Relaxed crystal structures

HfFe2 (Fd-3m), relaxed in PBE:
{"group": "Fd-3m", "origin": 2, "cell": {"a": 6.99}, "sites": [["Hf", "8a", 0.125, 0.125, 0.125], ["Fe", "16d", 0.5, 0.5, 0.5]]}

HfZn2 (Fd-3m), relaxed in PBE:
{"group": "Fd-3m", "origin": 2, "cell": {"a": 7.348}, "sites": [["Hf", "8a", 0.125, 0.125, 0.125], ["Zn", "16d", 0.5, 0.5, 0.5]]}
